Relaxed structures: Fm-3m Au(110) on Ia-3 Lu2O3(110)

6 cells of Au(110) on 1 of Lu2O3(110), with [1-10] along [1-1-1]; the film is strained by +1.7% and +1.7% in the plane and −2.0% along its normal. The learned potential PET-MAD placed the film on the substrate, for up to three pairs of terminations. DFT then relaxed up to 6 Å on each side of the interface, with the rest of the substrate held and the rest of the film rigid, and the same atoms of each slab alone.

The interface (Au48Lu40O60), relaxed in r2SCAN+rVV10:
148
Lattice="8.8676 0 0 -2.9559 8.3605 0 0 0 43.2" pbc="T T F"
O 0.826 4.126 7.246
O 3.718 2.289 7.33
Lu 4.181 0.213 7.476
O 6.438 5.718 7.468
O 2.374 6.754 7.487
Lu 1.488 2.146 7.65
Lu 4.46 6.322 7.687
O 8.203 1.874 7.838
Lu -1.201 4.028 7.828
O 2.187 0.006 7.87
Lu 1.667 5.172 8.918
O 3.911 5.049 9.229
Lu -1.661 7.018 9.248
O 5.08 7.588 9.2
O 5.077 0.771 9.257
Lu 4.254 2.891 9.333
O 1.996 2.998 9.528
O 6.369 3.281 9.496
O -0.438 5.22 9.485
Lu 7.225 1.225 9.592
O -0.718 8.261 10.848
O 1.968 6.208 10.926
Lu 4.228 6.411 10.975
O -0.435 2.232 11.121
Lu -1.466 4.191 11.192
Lu 1.472 8.357 11.207
O 6.359 6.129 11.268
Lu 1.685 1.959 11.42
O 3.935 2.155 11.427
O 6.63 0.071 11.532
Lu -1.282 7.177 12.778
O 6.361 3.132 12.854
O -0.449 5.082 12.939
O 3.927 5.407 12.862
Lu 7.586 1.322 13.018
Lu 1.674 5.503 13.018
O 1.985 3.361 13.097
O 0.832 0.77 13.182
O 0.832 7.595 13.174
Lu 4.238 3.274 13.258
O 3.788 8.356 14.508
Lu 7.194 4.319 14.588
O -2.252 6.504 14.593
O 3.659 1.77 14.743
Lu 1.478 2.09 14.828
Lu 4.434 6.27 14.828
O -0.704 2.41 14.913
O 5.079 4.185 15.148
O 2.252 6.037 15.063
Lu 1.674 8.222 15.068
Lu 7.586 0.906 16.398
O 2.123 3.41 16.474
O -0.832 4.946 16.482
O 0.971 0.819 16.559
Lu 4.238 2.858 16.638
Lu -1.674 7.038 16.638
O 0.449 7.459 16.717
O 5.463 1.048 16.802
O 4.941 7.134 16.794
Lu 1.282 5.364 16.878
O 5.208 4.094 18.128
O 7.896 2.046 18.213
Lu 1.282 2.229 18.208
Lu 4.434 0 18.448
Lu -1.478 4.18 18.448
O 2.507 6.411 18.363
O 3.405 1.95 18.533
Lu 4.63 6.132 18.688
O -1.985 6.315 18.683
O 0.703 4.267 18.768
Lu 4.638 3.003 20.016
O 0.973 1.211 20.105
O 0.443 7.302 20.085
O 5.471 0.894 20.163
Lu 7.582 1.321 20.249
Lu 1.699 5.492 20.247
O 4.951 7.545 20.325
O 6.762 3.422 20.412
O 3.804 4.961 20.401
Lu -1.688 7.445 20.48
Lu 4.251 0.097 21.81
O 3.629 2.246 21.772
O 0.895 4.138 21.756
O 6.618 5.956 21.99
Lu 1.466 2.043 22.081
Lu 4.412 6.274 22.128
O 2.245 6.573 22.126
O 8.159 1.859 22.3
Lu -1.268 4.043 22.336
O -0.82 8.317 22.435
O 3.87 4.819 23.494
O 5.184 0.744 23.638
Lu 1.723 5.024 23.563
O 5.182 7.67 23.708
Lu 4.192 2.779 23.76
O 6.316 3.225 23.823
Lu -1.647 6.965 23.783
O -0.377 5.284 23.945
Lu 7.138 1.227 24.041
O 2.007 2.882 23.986
Au -0.453 3.78 25.945
Au 2.372 7.85 25.894
Au 5.295 7.662 26.047
Au 2.346 3.489 26.124
Au 5.638 3.912 26.064
Au -0.382 8.093 26.128
Au 6.927 1.606 27.124
Au 3.808 5.661 27.179
Au 1.017 5.819 27.232
Au 0.812 1.509 27.256
Au 4.143 1.732 27.252
Au -1.808 5.936 27.309
Au -0.466 3.719 28.73
Au 2.502 7.898 28.721
Au 2.468 3.669 28.804
Au 5.471 3.783 28.786
Au 5.386 7.834 28.779
Au -0.448 7.964 28.867
Au 6.914 1.635 30.119
Au 1.016 5.806 30.143
Au 0.972 1.635 30.158
Au 4.004 1.642 30.156
Au -1.92 5.805 30.176
Au 3.946 5.807 30.157
Au -0.463 3.719 31.617
Au 2.493 3.719 31.617
Au 5.449 3.719 31.617
Au -0.463 7.899 31.617
Au 2.493 7.899 31.617
Au 5.449 7.899 31.617
Au 1.016 1.628 32.983
Au 3.972 1.628 32.983
Au 6.928 1.628 32.983
Au -1.94 5.808 32.983
Au 1.016 5.808 32.983
Au 3.972 5.808 32.983
Au -0.462 3.715 34.573
Au 2.493 3.715 34.573
Au 5.449 3.715 34.573
Au -0.462 7.895 34.573
Au 2.493 7.895 34.573
Au 5.449 7.895 34.573
Au 1.016 1.625 35.759
Au 3.972 1.625 35.759
Au 6.928 1.625 35.759
Au -1.939 5.805 35.759
Au 1.016 5.805 35.759
Au 3.972 5.805 35.759

The strained slab of Fm-3m Au(110) alone (Au48), relaxed in r2SCAN+rVV10:
48
Lattice="8.8676 0 0 -2.9559 8.3605 0 0 0 23.04" pbc="T T F"
Au -0.295 3.601 6.661
Au 2.655 3.606 6.664
Au 5.623 3.626 6.661
Au -0.291 7.813 6.662
Au 2.66 7.786 6.664
Au 5.614 7.794 6.674
Au 4.14 1.525 7.832
Au 7.076 1.52 7.833
Au -1.769 5.704 7.831
Au 1.166 5.7 7.83
Au 4.125 5.691 7.844
Au 1.17 1.516 7.862
Au -0.366 3.584 9.421
Au 2.599 3.588 9.419
Au 5.548 3.593 9.421
Au -0.367 7.758 9.421
Au 2.588 7.771 9.423
Au 5.542 7.76 9.425
Au 1.103 1.488 10.77
Au 4.058 1.49 10.763
Au 7.011 1.494 10.765
Au -1.849 5.667 10.768
Au 1.106 5.668 10.763
Au 4.057 5.672 10.77
Au -0.385 3.577 12.248
Au 2.571 3.577 12.248
Au 5.527 3.577 12.248
Au -0.384 7.757 12.248
Au 2.571 7.757 12.248
Au 5.527 7.757 12.248
Au 1.095 1.486 13.615
Au 4.051 1.486 13.615
Au 7.007 1.486 13.615
Au -1.861 5.666 13.615
Au 1.095 5.666 13.615
Au 4.051 5.666 13.615
Au -0.384 3.573 15.205
Au 2.572 3.573 15.205
Au 5.528 3.573 15.205
Au -0.384 7.753 15.205
Au 2.572 7.753 15.205
Au 5.528 7.753 15.205
Au 1.095 1.483 16.391
Au 4.051 1.483 16.391
Au 7.007 1.483 16.391
Au -1.861 5.663 16.391
Au 1.095 5.663 16.391
Au 4.051 5.663 16.391

The interface (Au48Lu40O60), relaxed in r2SCAN+rVV10:
148
Lattice="8.8676 0 0 -2.9559 8.3605 0 0 0 43.2" pbc="T T F"
O 4.967 0.748 7.279
O 5.231 7.742 7.28
Lu 1.667 4.94 7.352
O 3.803 4.956 7.357
O -0.438 5.33 7.447
Lu 4.214 2.812 7.544
O 1.951 2.932 7.621
Lu -1.708 7.018 7.564
Lu 7.052 1.133 7.724
O 6.278 3.157 7.671
Lu 4.241 6.384 8.858
O -0.742 8.266 8.889
O 1.949 6.173 9.019
Lu -1.437 4.136 9.109
O -0.464 2.188 9.174
Lu 1.444 8.334 9.192
O 6.373 6.112 9.287
O 6.568 0.085 9.549
Lu 1.635 1.945 9.49
O 3.904 2.103 9.534
O 6.369 3.146 10.899
O 3.954 5.439 10.872
Lu -1.287 7.152 10.851
O -0.446 5.077 10.993
Lu 7.564 1.327 11.063
Lu 1.678 5.506 11.084
O 0.82 0.745 11.249
O 1.973 3.367 11.152
O 0.807 7.6 11.235
Lu 4.249 3.291 11.3
O 3.788 8.356 12.573
Lu 7.194 4.319 12.653
O -2.252 6.504 12.658
O 3.659 1.77 12.808
Lu 1.478 2.09 12.893
Lu 4.434 6.27 12.893
O -0.704 2.41 12.978
O 2.252 6.037 13.128
Lu 1.674 8.222 13.133
O 5.079 4.185 13.213
Lu 7.586 0.906 14.463
O 2.123 3.41 14.54
O -0.832 4.946 14.547
O 0.971 0.819 14.624
Lu 4.238 2.858 14.704
Lu -1.674 7.038 14.704
O 0.449 7.459 14.782
O 5.463 1.048 14.867
Lu 1.282 5.364 14.944
O 4.941 7.134 14.859
O 5.208 4.094 16.194
O 7.896 2.046 16.279
Lu 1.282 2.229 16.273
O 2.507 6.411 16.429
Lu 4.434 0 16.514
Lu -1.478 4.18 16.514
O 3.405 1.95 16.599
O -1.985 6.315 16.748
O 0.703 4.267 16.833
Lu 4.63 6.132 16.754
Lu 4.63 2.997 18.084
O 5.463 0.901 18.245
O 0.971 1.226 18.168
O 0.449 7.312 18.16
Lu 7.586 1.322 18.324
Lu 1.674 5.503 18.324
O 4.941 7.541 18.403
O 6.744 3.414 18.48
O 3.788 4.951 18.488
Lu -1.674 7.454 18.564
O 0.815 4.188 19.808
Lu 4.222 0.147 19.892
O 3.661 2.326 19.888
Lu 1.476 2.087 20.111
O 6.612 5.949 20.068
Lu 4.434 6.28 20.123
O 2.256 6.606 20.193
O 8.158 1.861 20.367
Lu -1.275 4.037 20.365
O -0.858 8.354 20.44
Lu 1.694 5.12 21.691
O 5.057 0.798 21.788
O 3.916 5.03 21.837
O 5.051 7.598 21.815
Lu 4.254 2.901 21.938
O 2.026 2.982 22.03
Lu -1.692 7.023 21.999
O 6.391 3.292 22.075
O -0.447 5.205 22.14
Lu 7.204 1.213 22.239
O -0.708 8.354 23.301
O 1.996 6.339 23.392
O -0.344 2.302 23.546
Lu 4.175 6.509 23.465
Lu 4.403 0.001 23.68
Lu -1.39 4.159 23.684
O 6.21 5.884 23.711
Lu 1.722 1.909 23.787
O 3.869 2.176 23.925
O 6.537 0.166 24.034
Au 6.384 1.489 25.879
Au 0.458 5.77 25.892
Au 6.327 6.006 25.931
Au 3.547 1.755 26.116
Au 3.284 5.622 26.124
Au 0.262 1.446 26.184
Au -1.101 3.741 26.941
Au -0.935 7.943 27.148
Au 1.751 3.6 27.217
Au 5.012 3.781 27.233
Au 1.886 7.843 27.22
Au 4.732 7.766 27.356
Au 6.37 1.668 28.661
Au 0.431 5.798 28.732
Au 6.415 5.855 28.688
Au 3.4 1.655 28.791
Au 0.428 1.595 28.87
Au 3.373 5.756 28.854
Au -1.054 3.749 30.085
Au 1.89 3.729 30.139
Au 4.915 3.731 30.138
Au -1.015 7.885 30.142
Au 1.926 7.942 30.123
Au 4.847 7.916 30.179
Au 0.438 1.653 31.604
Au 3.393 1.653 31.604
Au 6.349 1.653 31.604
Au 0.438 5.834 31.604
Au 3.393 5.834 31.604
Au 6.349 5.834 31.604
Au -1.039 3.742 32.971
Au 1.917 3.742 32.971
Au 4.873 3.742 32.971
Au -1.039 7.923 32.971
Au 1.917 7.923 32.971
Au 4.873 7.923 32.971
Au 0.438 1.649 34.561
Au 3.394 1.649 34.561
Au 6.35 1.649 34.561
Au 0.438 5.83 34.561
Au 3.394 5.83 34.561
Au 6.35 5.83 34.561
Au -1.039 3.74 35.747
Au 1.917 3.74 35.747
Au 4.873 3.74 35.747
Au -1.039 7.92 35.747
Au 1.917 7.92 35.747
Au 4.873 7.92 35.747
